Relaxed point defects in MgZn3S4 (P-43m)

Each is one defect in a periodic cell, named by the atoms that it adds and removes. Nearby atoms may have rearranged, and its site needn't be the most stable one. Unless it was free, the lattice is the bulk crystal's, which may come from another functional.

One interstitial S atom (Mg8S33Zn24, charge -2), loosely relaxed in r2SCAN+rVV10:
65
Lattice="10.8781 0 0 0 10.8781 0 0 0 10.8781" pbc="T T T"
Zn 8.198 2.681 0.008
Mg 0 5.497 0.005
Mg 5.435 5.509 0.032
Zn 8.151 8.237 0.016
Mg 5.207 0.046 0.053
S 9.567 9.552 1.343
S 6.832 1.389 1.389
S 9.518 4.049 1.395
S 1.413 6.891 1.388
S 6.87 6.86 1.442
S 1.429 1.493 1.497
S 4.082 4.109 1.451
S 4.303 9.422 1.803
Zn 8.199 0.008 2.68
Zn 0.023 2.742 2.743
Zn 5.472 2.726 2.726
Zn 8.189 5.432 2.683
Zn 2.738 5.492 2.728
Zn 0.008 8.207 2.709
Zn 2.814 10.873 2.747
Zn 5.587 8.09 2.967
S 9.521 1.393 4.049
S 1.431 4.051 4.049
S 9.487 6.84 4.025
S 4.08 1.458 4.116
S 6.886 4.054 4.053
S 4.043 6.8 4.138
S 1.375 9.514 4.082
S 6.913 9.57 4.131
Zn 8.193 2.685 5.429
Mg 5.477 5.436 5.431
Mg 10.833 5.362 5.36
Zn 8.118 8.128 5.402
Mg 5.436 0.033 5.507
Mg 10.875 0.002 5.503
Zn 2.736 2.738 5.498
Zn 2.682 8.156 5.455
S 1.331 6.721 6.721
S 9.326 9.513 6.744
S 9.487 4.027 6.84
S 4.048 4.143 6.801
S 6.809 6.845 6.846
S 4.008 9.484 6.84
S 1.41 1.393 6.889
S 6.874 1.444 6.857
Zn 10.468 7.823 7.826
Zn 5.588 2.966 8.088
Zn 8.119 5.403 8.131
Zn 8.149 0.014 8.238
Zn 0.006 2.71 8.207
Zn 2.682 5.454 8.156
Zn 5.407 8.198 8.198
Zn 2.511 10.659 8.245
S 0.807 9.094 9.083
S 4.306 1.788 9.413
S 1.38 4.077 9.515
S 9.33 6.742 9.517
S 4.006 6.841 9.483
S 6.763 9.546 9.549
S 9.564 1.343 9.552
S 6.91 4.131 9.569
S 2.881 10.451 10.455
Zn 2.491 8.242 10.637
Mg 0.363 10.78 10.78
Zn 2.82 2.732 10.866

One interstitial S atom (Mg8S33Zn24, charge -1, atomic moments summing to 0.7 μB), loosely relaxed in r2SCAN+rVV10:
65
Lattice="10.8781 0 0 0 10.8781 0 0 0 10.8781" pbc="T T T"
Mg 5.333 0.073 0.028
Zn 2.75 2.761 0
S 9.545 9.531 1.346
S 6.872 1.442 1.379
S 4.074 4.078 1.419
S 9.485 4.071 1.388
S 1.379 6.837 1.377
S 6.848 6.854 1.379
S 1.398 1.507 1.462
S 4.496 9.855 2.045
Zn 8.184 0.011 2.683
Zn 5.468 2.721 2.733
Zn 10.857 2.766 2.73
Zn 2.722 5.448 2.709
Zn 8.159 5.446 2.688
Zn 0.003 8.2 2.699
Zn 2.715 0.156 2.873
Zn 5.551 8.064 2.859
S 9.505 1.401 4.046
S 1.395 4.061 4.042
S 9.488 6.837 4.01
S 6.863 4.071 4.05
S 4.021 6.831 4.07
S 1.374 9.521 4.064
S 6.921 9.51 4.103
S 4.063 1.554 4.187
Mg 5.434 0.01 5.441
Zn 8.164 2.695 5.43
Mg 10.82 5.382 5.38
Mg 5.447 5.459 5.416
Zn 8.148 8.121 5.414
Mg 0.008 0.028 5.496
Zn 2.674 2.782 5.533
Zn 2.697 8.187 5.453
S 1.341 6.76 6.728
S 9.346 9.534 6.746
S 6.849 1.408 6.843
S 9.476 4.019 6.84
S 4.05 4.129 6.808
S 6.821 6.834 6.833
S 1.426 1.383 6.903
S 4.027 9.503 6.855
Zn 10.566 7.945 7.854
Zn 5.498 2.845 8.085
Zn 2.664 5.42 8.114
Zn 8.115 5.395 8.14
Zn 8.154 0.026 8.227
Zn 10.876 2.687 8.182
Zn 5.424 8.182 8.165
Zn 2.751 10.799 8.387
S 0.975 9.289 9.064
S 4.136 1.628 9.405
S 4.032 6.766 9.417
S 1.364 4.072 9.493
S 6.862 4.055 9.514
S 9.387 6.786 9.467
S 6.777 9.527 9.525
S 9.568 1.334 9.551
Zn 2.372 7.959 10.484
S 3.026 10.042 10.829
Zn 8.219 2.697 10.865
Mg 5.438 5.455 10.874
Mg 10.843 5.462 10.866
Zn 8.166 8.224 10.862
Mg 0.31 10.773 10.852

One interstitial Mg atom (Mg9S32Zn24, charge +2), loosely relaxed in r2SCAN+rVV10:
65
Lattice="10.8781 0 0 0 10.8781 0 0 0 10.8781" pbc="T T T"
S 1.382 1.374 1.374
S 6.871 1.361 1.361
S 4.061 4.057 1.377
S 9.45 4.072 1.366
S 6.838 6.834 1.393
S 1.365 6.865 1.366
S 4.078 9.446 1.361
S 9.48 9.478 1.393
Mg 2.72 2.715 2.719
Zn 5.665 2.719 2.71
Zn 10.664 2.709 2.707
Zn 8.16 5.47 2.719
Zn 2.72 5.65 2.72
Zn 5.475 8.154 2.718
Zn 10.848 8.157 2.718
Zn 2.728 10.65 2.719
Zn 8.161 10.842 2.719
S 9.483 6.835 4.044
S 6.836 9.48 4.045
S 4.065 1.373 4.058
S 9.45 1.367 4.072
S 1.377 4.059 4.062
S 6.865 4.074 4.074
S 4.074 6.865 4.073
S 1.363 9.452 4.076
Zn 8.161 8.155 5.445
Zn 8.159 2.718 5.47
Mg 5.457 5.458 5.458
Mg 10.824 5.491 5.493
Zn 2.721 8.156 5.469
Mg 5.495 10.822 5.494
Mg 10.857 10.861 5.458
Zn 2.728 2.71 5.652
S 6.837 1.392 6.836
S 9.481 4.043 6.835
S 1.395 6.834 6.834
S 6.843 6.839 6.839
S 4.046 9.479 6.835
S 9.478 9.473 6.839
S 1.365 1.365 6.866
S 4.074 4.072 6.866
Zn 5.475 2.718 8.155
Zn 10.847 2.718 8.157
Zn 8.16 5.444 8.156
Zn 2.72 5.468 8.157
Zn 5.452 8.154 8.156
Zn 10.872 8.155 8.156
Zn 2.721 10.843 8.156
Zn 8.162 10.864 8.155
S 4.079 1.361 9.447
S 9.483 1.392 9.48
S 6.834 4.044 9.482
S 1.364 4.074 9.453
S 4.046 6.834 9.48
S 9.477 6.839 9.474
S 1.395 9.481 9.481
S 6.841 9.475 9.475
Zn 2.723 2.713 10.653
Zn 8.162 2.718 10.842
Mg 5.492 5.492 10.825
Zn 2.72 8.154 10.843
Mg 10.823 10.822 10.824
Mg 10.857 5.458 10.861
Zn 8.161 8.154 10.864
Mg 5.46 10.857 10.857

One interstitial Mg atom (Mg9S32Zn24, charge +1, atomic moments summing to 0.6 μB), loosely relaxed in r2SCAN+rVV10:
65
Lattice="10.8781 0 0 0 10.8781 0 0 0 10.8781" pbc="T T T"
S 1.382 1.371 1.372
S 6.873 1.359 1.36
S 4.064 4.057 1.373
S 9.441 4.072 1.358
S 6.837 6.835 1.388
S 1.366 6.874 1.359
S 4.08 9.444 1.36
S 9.48 9.478 1.388
Mg 2.714 2.722 2.725
Zn 5.662 2.723 2.718
Zn 10.665 2.721 2.72
Zn 8.161 5.47 2.718
Zn 2.712 5.65 2.727
Zn 5.477 8.158 2.719
Zn 10.846 8.155 2.717
Zn 2.72 10.653 2.724
Zn 8.158 10.839 2.719
S 9.481 6.836 4.046
S 6.839 9.477 4.048
S 4.067 1.372 4.058
S 9.442 1.359 4.072
S 1.37 4.065 4.068
S 6.879 4.077 4.078
S 4.081 6.874 4.073
S 1.36 9.437 4.079
Zn 8.161 8.155 5.448
Zn 8.161 2.717 5.471
Mg 5.454 5.45 5.45
Mg 10.827 5.488 5.49
Zn 2.721 8.155 5.471
Mg 5.493 10.824 5.485
Mg 10.866 10.863 5.45
Zn 2.717 2.722 5.652
S 6.838 1.387 6.836
S 9.481 4.045 6.837
S 1.393 6.835 6.837
S 6.839 6.834 6.835
S 4.051 9.479 6.836
S 9.482 9.477 6.835
S 1.366 1.358 6.875
S 4.081 4.072 6.875
Zn 5.477 2.718 8.159
Zn 10.846 2.717 8.156
Zn 8.16 5.446 8.156
Zn 2.721 5.47 8.156
Zn 5.455 8.154 8.155
Zn 10.869 8.156 8.156
Zn 2.72 10.839 8.159
Zn 8.162 10.861 8.155
S 4.079 1.359 9.445
S 1.36 4.078 9.438
S 9.481 1.387 9.479
S 6.839 4.048 9.478
S 4.051 6.835 9.48
S 9.481 6.834 9.477
S 1.391 9.477 9.477
S 6.841 9.475 9.475
Zn 2.716 2.72 10.655
Zn 8.158 2.718 10.839
Mg 5.491 5.484 10.826
Zn 2.72 8.158 10.84
Mg 10.832 10.823 10.825
Mg 10.866 5.45 10.864
Zn 8.161 8.155 10.862
Mg 5.459 10.857 10.858

One interstitial Zn atom (Mg8S32Zn25, charge +1, atomic moments summing to 0.5 μB), relaxed in r2SCAN+rVV10:
65
Lattice="10.8781 0 0 0 10.8781 0 0 0 10.8781" pbc="T T T"
S 1.401 1.392 1.393
S 6.871 1.359 1.359
S 4.042 4.036 1.395
S 9.443 4.072 1.358
S 6.835 6.833 1.388
S 1.367 6.873 1.359
S 4.079 9.444 1.36
S 9.481 9.48 1.389
Zn 2.714 2.719 2.727
Zn 5.652 2.719 2.716
Zn 10.672 2.723 2.722
Zn 8.161 5.467 2.718
Zn 2.711 5.643 2.727
Zn 5.476 8.159 2.72
Zn 10.849 8.156 2.717
Zn 2.723 10.664 2.72
Zn 8.157 10.841 2.72
S 4.047 1.392 4.039
S 1.392 4.044 4.045
S 9.484 6.832 4.046
S 6.836 9.481 4.05
S 9.444 1.359 4.071
S 6.874 4.075 4.075
S 4.08 6.873 4.071
S 1.364 9.442 4.075
Mg 5.452 5.449 5.449
Zn 8.16 8.156 5.448
Mg 10.868 10.865 5.449
Zn 8.161 2.717 5.467
Mg 10.836 5.479 5.481
Zn 2.721 8.155 5.468
Mg 5.485 10.831 5.482
Zn 2.715 2.724 5.645
S 6.836 1.388 6.835
S 9.484 4.045 6.833
S 1.392 6.832 6.833
S 6.838 6.833 6.833
S 4.05 9.48 6.835
S 9.484 9.478 6.833
S 1.367 1.358 6.873
S 4.081 4.071 6.874
Zn 5.476 2.719 8.16
Zn 10.849 2.717 8.156
Zn 8.16 5.446 8.156
Zn 2.722 5.467 8.156
Zn 5.456 8.153 8.155
Zn 10.869 8.156 8.156
Zn 2.719 10.841 8.16
Zn 8.163 10.86 8.155
S 4.079 1.36 9.445
S 1.364 4.074 9.442
S 9.483 1.388 9.482
S 6.835 4.049 9.482
S 4.051 6.833 9.482
S 9.483 6.833 9.478
S 1.389 9.481 9.481
S 6.84 9.476 9.476
Zn 2.719 2.717 10.666
Zn 8.157 2.719 10.841
Mg 5.483 5.477 10.835
Zn 2.719 8.159 10.841
Mg 10.837 10.831 10.834
Mg 10.868 5.449 10.864
Zn 8.161 8.154 10.861
Mg 5.458 10.858 10.858

S in place of one Mg atom (Mg7S33Zn24, charge -2), loosely relaxed in r2SCAN+rVV10:
64
Lattice="10.8781 0 0 0 10.8781 0 0 0 10.8781" pbc="T T T"
Zn 8.218 8.174 0.02
S 0.378 1.319 0.581
S 9.311 4.159 1.331
S 4.095 9.341 1.349
S 9.531 9.484 1.304
S 6.815 1.373 1.38
S 4.151 4.133 1.395
S 1.378 6.792 1.375
S 6.829 6.845 1.373
S 2.083 1.559 1.835
Zn 10.648 2.594 2.426
Zn 10.806 8.158 2.623
Zn 8.209 10.776 2.619
Zn 5.454 2.699 2.718
Zn 2.677 5.381 2.711
Zn 8.096 5.483 2.744
Zn 5.447 8.082 2.735
Zn 2.911 10.616 2.84
S 9.453 1.355 4.009
S 1.287 4.007 3.971
S 9.475 6.824 4.048
S 6.82 9.453 4.028
S 4.15 1.359 4.135
S 6.828 4.039 4.07
S 4.016 6.786 4.053
S 1.379 9.401 4.059
Zn 2.645 2.693 5.351
Zn 8.182 2.695 5.429
Mg 5.412 5.41 5.447
Mg 10.872 5.411 5.414
Zn 8.159 8.149 5.426
Mg 10.874 10.868 5.405
Zn 2.697 8.097 5.463
Mg 5.483 10.814 5.492
S 1.37 1.377 6.818
S 6.839 1.382 6.819
S 3.982 4.019 6.785
S 9.497 4.022 6.828
S 1.35 6.806 6.839
S 6.812 6.82 6.811
S 4.009 9.462 6.834
S 9.474 9.474 6.811
Zn 5.399 2.694 8.091
Zn 2.684 5.414 8.144
Zn 8.157 5.418 8.124
Zn 5.414 8.141 8.149
Zn 10.836 2.635 8.231
Zn 0.025 8.208 8.211
Zn 2.61 10.8 8.208
Zn 8.152 10.858 8.178
S 4.052 1.352 9.434
S 6.755 4.062 9.411
S 4.006 6.824 9.45
S 9.47 6.805 9.446
S 9.382 1.376 9.462
S 1.417 4.022 9.49
S 6.806 9.443 9.475
S 1.283 9.54 9.554
Zn 8.103 2.713 10.792
Mg 5.458 5.502 10.83
Zn 2.607 8.169 10.792
Zn 2.842 2.728 10.859
Mg 10.857 5.409 10.854
Mg 5.419 10.85 10.875

S in place of one Mg atom (Mg7S33Zn24, charge -1, atomic moments summing to 0.6 μB), loosely relaxed in r2SCAN+rVV10:
64
Lattice="10.8781 0 0 0 10.8781 0 0 0 10.8781" pbc="T T T"
S 0.028 0.882 0.578
S 9.473 9.445 1.344
S 6.834 1.38 1.384
S 4.095 4.076 1.407
S 9.458 4.064 1.37
S 1.4 6.814 1.377
S 6.832 6.826 1.375
S 4.058 9.433 1.356
S 1.7 1.602 1.654
Zn 10.848 8.162 2.645
Zn 5.471 2.705 2.716
Zn 10.796 2.742 2.734
Zn 2.698 5.428 2.719
Zn 8.155 5.448 2.701
Zn 5.445 8.132 2.705
Zn 8.194 10.815 2.653
Zn 2.833 10.762 2.781
S 9.468 1.359 4.042
S 6.846 4.043 4.044
S 4.045 6.815 4.036
S 9.482 6.826 4.027
S 1.385 9.453 4.029
S 6.818 9.473 4.031
S 4.08 1.393 4.069
S 1.368 4.083 4.081
Zn 2.691 2.71 5.429
Zn 8.163 2.695 5.433
Mg 5.427 5.416 5.43
Zn 2.713 8.127 5.435
Zn 8.151 8.143 5.41
Mg 5.437 10.843 5.445
Mg 0.002 10.86 5.434
Mg 10.852 5.46 5.456
S 1.396 1.371 6.825
S 6.818 1.373 6.802
S 4.033 4.024 6.823
S 9.483 4.026 6.82
S 1.396 6.812 6.832
S 6.824 6.811 6.808
S 9.488 9.441 6.801
S 4.03 9.461 6.821
Zn 5.439 2.693 8.134
Zn 8.151 5.412 8.139
Zn 5.42 8.126 8.137
Zn 8.142 10.815 8.114
Zn 10.841 2.645 8.166
Zn 2.701 5.404 8.154
Zn 0.049 8.177 8.189
Zn 2.646 10.782 8.197
S 9.365 1.384 9.391
S 9.481 6.801 9.447
S 4.053 1.352 9.45
S 1.382 3.995 9.488
S 6.797 4.048 9.462
S 4.028 6.807 9.462
S 6.811 9.444 9.46
S 1.326 9.495 9.512
Zn 8.157 2.695 10.833
Zn 2.841 2.759 10.82
Zn 2.651 8.176 10.788
Mg -0.001 5.436 10.861
Mg 5.444 5.461 10.856
Zn 8.188 8.149 10.85
Mg 5.451 10.858 10.865

S in place of one Mg atom (Mg7S33Zn24, charge +3, atomic moments summing to 0.7 μB), loosely relaxed in r2SCAN+rVV10:
64
Lattice="10.8781 0 0 0 10.8781 0 0 0 10.8781" pbc="T T T"
Zn 8.135 2.75 0.11
Zn 2.816 8.059 0.154
S 1.3 1.311 1.134
S 6.838 1.38 1.401
S 4.022 4.024 1.382
S 9.482 4.082 1.391
S 1.374 6.832 1.406
S 6.804 6.812 1.41
S 4.085 9.488 1.385
S 9.326 9.332 1.553
Zn 5.443 2.723 2.706
Zn 2.721 5.431 2.713
Zn 8.094 0.019 2.78
Zn 10.735 2.78 2.778
Zn 8.122 5.436 2.75
Zn 0.013 8.096 2.783
Zn 5.438 8.124 2.754
Zn 2.801 10.726 2.795
S 4.013 1.388 3.993
S 9.47 1.377 4.049
S 1.385 4.003 3.991
S 1.372 9.477 4.046
S 6.818 4.025 4.055
S 4.017 6.824 4.051
S 9.464 6.81 4.072
S 6.801 9.472 4.073
Mg 0.008 0.013 5.424
Zn 2.745 2.74 5.401
Zn 8.158 2.725 5.439
Mg 0.022 5.419 5.441
Mg 5.44 5.447 5.436
Zn 8.12 8.127 5.439
Zn 2.725 8.168 5.434
Mg 5.427 0.036 5.458
S 1.406 1.416 6.783
S 4.054 4.042 6.824
S 9.489 4.028 6.85
S 9.487 9.488 6.791
S 6.89 1.383 6.873
S 6.822 6.826 6.859
S 1.396 6.87 6.856
S 4.02 9.498 6.857
Zn 10.701 8.035 8.04
Zn 2.816 0.161 8.063
Zn 5.485 2.745 8.127
Zn 0.129 2.81 8.071
Zn 2.75 5.456 8.128
Zn 8.12 10.752 8.112
Zn 8.155 5.428 8.155
Zn 5.446 8.173 8.155
S 4.104 1.416 9.466
S 6.887 4.001 9.497
S 1.405 4.1 9.467
S 9.466 6.825 9.506
S 4.018 6.874 9.481
S 6.835 9.481 9.503
S 9.708 1.329 9.556
S 1.285 9.771 9.585
Zn 2.815 2.818 10.724
S 0.108 0.09 10.786
Mg 5.46 0.015 10.87
Mg 5.435 5.42 10.856
Mg 0.005 5.452 10.875
Zn 8.093 8.101 10.862

Mg in place of one S atom (Mg9S31Zn24, charge +2), relaxed in r2SCAN+rVV10:
64
Lattice="10.8781 0 0 0 10.8781 0 0 0 10.8781" pbc="T T T"
Mg 0.252 0.214 0.222
S 9.398 4.08 1.327
S 6.833 6.845 1.345
S 4.07 9.405 1.331
S 6.83 1.36 1.358
S 3.976 3.972 1.36
S 1.361 6.842 1.359
S 9.56 9.557 1.356
Mg 2.304 2.325 2.315
Zn 5.528 2.683 2.693
Zn 2.702 5.539 2.666
Zn 8.094 5.472 2.707
Zn 5.459 8.11 2.71
Zn 10.81 8.133 2.686
Zn 2.744 10.544 2.735
Zn 8.128 10.807 2.67
Zn 10.438 2.892 2.895
S 3.971 1.363 3.97
S 1.369 3.976 3.971
S 6.811 4.032 4.031
S 4.029 6.81 4.03
S 9.46 6.805 4.027
S 6.813 9.458 4.026
S 9.395 1.326 4.08
S 1.333 9.414 4.067
Mg 5.429 5.432 5.431
Zn 8.149 8.143 5.44
Mg 5.445 10.838 5.438
Zn 2.706 2.671 5.533
Zn 8.095 2.708 5.471
Mg 10.843 5.457 5.457
Zn 2.713 8.116 5.45
Mg 10.853 10.851 5.456
S 6.836 1.342 6.84
S 1.362 1.364 6.836
S 4.03 4.032 6.811
S 9.461 4.026 6.805
S 1.362 6.842 6.835
S 6.819 6.816 6.814
S 4.034 9.457 6.806
S 9.47 9.467 6.834
Zn 5.468 2.71 8.102
Zn 10.811 2.683 8.132
Zn 8.149 5.441 8.14
Zn 2.712 5.46 8.107
Zn 5.451 8.147 8.143
Zn 2.689 10.806 8.125
Zn 10.866 8.197 8.196
Zn 8.21 10.863 8.204
S 4.077 1.329 9.396
S 1.331 4.074 9.409
S 6.815 4.026 9.457
S 4.035 6.808 9.454
S 9.469 6.835 9.465
S 1.364 9.546 9.543
S 6.839 9.471 9.47
S 9.565 1.354 9.56
Zn 2.793 2.782 10.509
Zn 8.132 2.671 10.806
Mg 5.451 5.445 10.835
Zn 2.694 8.131 10.804
Mg 5.447 10.846 10.848
Mg 10.851 5.46 10.851
Zn 8.208 8.204 10.862

Mg in place of one S atom (Mg9S31Zn24, charge +4), loosely relaxed in r2SCAN+rVV10:
64
Lattice="10.8781 0 0 0 10.8781 0 0 0 10.8781" pbc="T T T"
S 6.858 1.349 1.346
S 9.414 4.081 1.317
S 4.078 9.415 1.311
S 3.998 3.999 1.356
S 6.811 6.811 1.372
S 1.351 6.862 1.353
S 9.454 9.454 1.422
Mg 2.585 2.584 2.584
Zn 5.655 2.69 2.687
Zn 8.107 5.475 2.707
Zn 2.698 5.645 2.68
Zn 5.478 8.109 2.704
Zn 10.828 8.108 2.707
Zn 8.106 10.823 2.701
Zn 10.298 3.066 3.061
Zn 3.062 10.292 3.057
S 4.001 1.359 3.997
S 1.358 3.999 3.998
S 6.829 4.051 4.05
S 4.043 6.839 4.042
S 9.453 6.809 4.029
S 6.804 9.456 4.029
S 9.413 1.322 4.076
S 1.317 9.425 4.084
Mg 5.436 5.449 5.443
Zn 8.137 8.137 5.44
Zn 8.108 2.709 5.474
Mg 10.789 5.496 5.494
Zn 2.706 8.109 5.473
Mg 5.492 10.792 5.494
Mg 10.839 10.852 5.484
Zn 2.702 2.681 5.646
S 6.809 1.375 6.809
S 4.046 4.049 6.835
S 9.453 4.031 6.807
S 1.372 6.814 6.809
S 6.819 6.821 6.819
S 4.029 9.454 6.806
S 9.457 9.461 6.834
S 1.348 1.355 6.857
Zn 5.477 2.707 8.106
Zn 10.83 2.711 8.106
Zn 8.138 5.443 8.136
Zn 2.704 5.477 8.104
Zn 5.444 8.139 8.136
Zn 10.862 8.13 8.125
Zn 2.701 10.823 8.099
Zn 8.131 10.867 8.124
S 4.079 1.313 9.411
S 9.454 1.426 9.45
S 1.317 4.088 9.423
S 1.42 9.454 9.45
S 6.805 4.031 9.453
S 4.028 6.807 9.451
S 9.457 6.839 9.457
S 6.838 9.462 9.456
Zn 3.062 3.06 10.289
Mg 10.54 10.542 10.539
Zn 8.107 2.704 10.821
Mg 5.492 5.496 10.79
Mg 10.84 5.489 10.849
Zn 2.702 8.103 10.819
Mg 5.482 10.844 10.841
Zn 8.129 8.13 10.862

Mg in place of one S atom (Mg9S31Zn24, charge -4), relaxed in r2SCAN+rVV10:
64
Lattice="10.8781 0 0 0 10.8781 0 0 0 10.8781" pbc="T T T"
Zn 1.882 1.821 0.019
Zn 8.241 2.713 0.03
Mg 0.021 5.415 0.045
Mg 5.349 0.057 0.055
Zn 2.67 8.302 0.07
S 9.36 9.383 1.338
S 6.837 1.426 1.423
S 9.514 4.036 1.409
S 6.806 6.771 1.376
S 1.41 6.859 1.439
S 4.08 9.479 1.451
S 4.181 4.174 1.614
Zn 1.881 0.016 1.817
Zn 0.11 1.844 1.844
Mg 2.582 2.478 2.488
Zn 8.248 5.458 2.645
Zn 8.238 0.03 2.711
Zn 5.495 8.184 2.66
Zn 0.061 8.311 2.713
Zn 5.659 2.854 2.849
Zn 2.822 5.621 2.844
S 9.511 1.411 4.032
S 9.524 6.867 4.022
S 6.853 9.503 4.044
S 1.576 4.127 4.128
S 1.425 9.495 4.134
S 4.186 1.619 4.176
S 7.002 4.165 4.163
S 4.15 6.958 4.162
Mg 0.023 0.048 5.408
Mg 10.859 5.374 5.372
Zn 8.18 8.165 5.407
Mg 5.388 10.857 5.404
Zn 8.246 2.644 5.457
Mg 5.494 5.481 5.481
Zn 2.683 8.207 5.497
Zn 2.823 2.846 5.624
S 6.804 1.376 6.772
S 1.37 6.761 6.763
S 9.48 9.489 6.806
S 1.41 1.439 6.858
S 9.524 4.024 6.864
S 6.868 6.883 6.882
S 4.022 9.526 6.882
S 4.15 4.165 6.961
Zn 10.855 8.072 8.069
Zn 8.075 10.843 8.095
Zn 5.493 2.66 8.186
Zn 8.178 5.405 8.165
Zn 2.684 5.5 8.213
Zn 5.405 8.184 8.187
Zn 2.677 0.063 8.288
Zn 0.06 2.715 8.308
S 9.363 1.338 9.384
S 1.306 9.382 9.377
S 4.074 1.448 9.477
S 6.851 4.045 9.505
S 1.423 4.134 9.497
S 9.477 6.808 9.484
S 4.018 6.888 9.532
S 6.776 9.51 9.508
Zn 8.073 8.094 10.841
Mg 5.385 5.406 10.858
Mg 10.845 10.862 10.863

Mg in place of one S atom (Mg9S31Zn24, charge +3, atomic moments summing to 0.3 μB), relaxed in r2SCAN+rVV10:
64
Lattice="10.8781 0 0 0 10.8781 0 0 0 10.8781" pbc="T T T"
S 9.408 4.081 1.325
S 4.079 9.41 1.32
S 6.846 1.359 1.356
S 3.99 3.991 1.378
S 6.824 6.827 1.358
S 1.36 6.852 1.361
S 9.491 9.49 1.394
Mg 2.4 2.396 2.392
Zn 5.586 2.693 2.69
Zn 8.101 5.473 2.709
Zn 2.7 5.582 2.683
Zn 5.471 8.104 2.708
Zn 10.822 8.116 2.702
Zn 8.113 10.817 2.695
Zn 10.389 2.984 2.981
Zn 2.956 10.408 2.951
S 3.99 1.381 3.987
S 1.382 3.985 3.984
S 6.819 4.044 4.042
S 4.037 6.826 4.039
S 9.457 6.806 4.03
S 6.804 9.458 4.03
S 9.407 1.328 4.078
S 1.324 9.42 4.083
Mg 5.433 5.442 5.439
Zn 8.141 8.139 5.437
Zn 8.101 2.712 5.471
Mg 10.826 5.469 5.465
Zn 2.709 8.106 5.468
Mg 5.466 10.825 5.464
Mg 10.846 10.857 5.474
Zn 2.701 2.685 5.581
S 1.359 1.363 6.849
S 6.824 1.36 6.824
S 4.038 4.042 6.823
S 9.458 4.033 6.802
S 1.361 6.827 6.824
S 6.82 6.822 6.818
S 4.032 9.458 6.802
S 9.46 9.462 6.828
Zn 5.472 2.711 8.102
Zn 10.822 2.705 8.113
Zn 8.142 5.439 8.135
Zn 2.709 5.471 8.103
Zn 5.442 8.141 8.136
Zn 2.7 10.816 8.109
Zn 10.848 8.159 8.156
Zn 8.16 10.848 8.157
S 4.079 1.324 9.406
S 1.324 4.086 9.417
S 9.49 1.397 9.486
S 6.805 4.034 9.455
S 4.033 6.806 9.453
S 9.46 6.83 9.459
S 1.394 9.489 9.487
S 6.83 9.463 9.461
Zn 2.957 2.955 10.405
Zn 8.114 2.699 10.815
Mg 5.466 5.468 10.821
Zn 2.701 8.113 10.813
Zn 8.161 8.16 10.846
Mg 10.818 10.818 10.814
Mg 5.469 10.85 10.846
Mg 10.846 5.477 10.854

Mg in place of one S atom (Mg9S31Zn24, charge -3, atomic moments summing to 0.4 μB), loosely relaxed in r2SCAN+rVV10:
64
Lattice="10.8781 0 0 0 10.8781 0 0 0 10.8781" pbc="T T T"
Mg 5.361 0.038 0.039
Zn 8.194 2.724 0.006
Mg 0.017 5.409 0.034
Zn 2.708 8.235 0.038
S 6.835 1.411 1.414
S 9.478 4.04 1.392
S 1.411 6.841 1.431
S 6.823 6.805 1.375
S 4.06 9.478 1.434
S 9.439 9.45 1.358
S 4.145 4.122 1.56
Zn 0.144 2.05 1.943
Zn 1.906 10.839 1.925
Mg 2.57 2.492 2.526
Zn 8.203 0.015 2.727
Zn 8.214 5.451 2.659
Zn 0.032 8.229 2.737
Zn 5.486 8.199 2.662
Zn 5.636 2.828 2.828
Zn 2.826 5.6 2.827
S 9.518 1.417 3.993
S 9.502 6.841 4.037
S 1.575 4.137 4.147
S 6.968 4.143 4.144
S 4.155 6.943 4.136
S 1.401 9.459 4.114
S 6.851 9.497 4.053
S 4.161 1.574 4.153
Mg 0.021 0.043 5.39
Zn 8.232 2.648 5.433
Mg 10.865 5.386 5.399
Zn 8.188 8.171 5.426
Mg 5.405 10.862 5.42
Mg 5.486 5.473 5.483
Zn 2.704 8.193 5.477
Zn 2.82 2.825 5.624
S 6.809 1.386 6.793
S 1.38 6.787 6.776
S 9.488 9.507 6.813
S 1.402 1.425 6.851
S 9.504 4.02 6.851
S 6.87 6.874 6.873
S 4.033 9.517 6.876
S 4.15 4.135 6.958
Zn 10.857 8.089 8.085
Zn 8.097 10.861 8.118
Zn 5.465 2.651 8.22
Zn 8.181 5.417 8.168
Zn 2.702 5.493 8.187
Zn 5.43 8.184 8.184
Zn 2.69 0.042 8.26
Zn 0.031 2.717 8.265
S 9.394 1.342 9.434
S 1.341 9.377 9.395
S 4.022 1.443 9.521
S 1.405 4.135 9.459
S 6.839 4.051 9.496
S 9.479 6.821 9.494
S 4.044 6.867 9.514
S 6.795 9.513 9.51
Zn 1.798 1.931 10.806
Mg 0.061 0.008 10.863
Mg 5.407 5.415 10.874
Zn 8.123 8.145 10.863
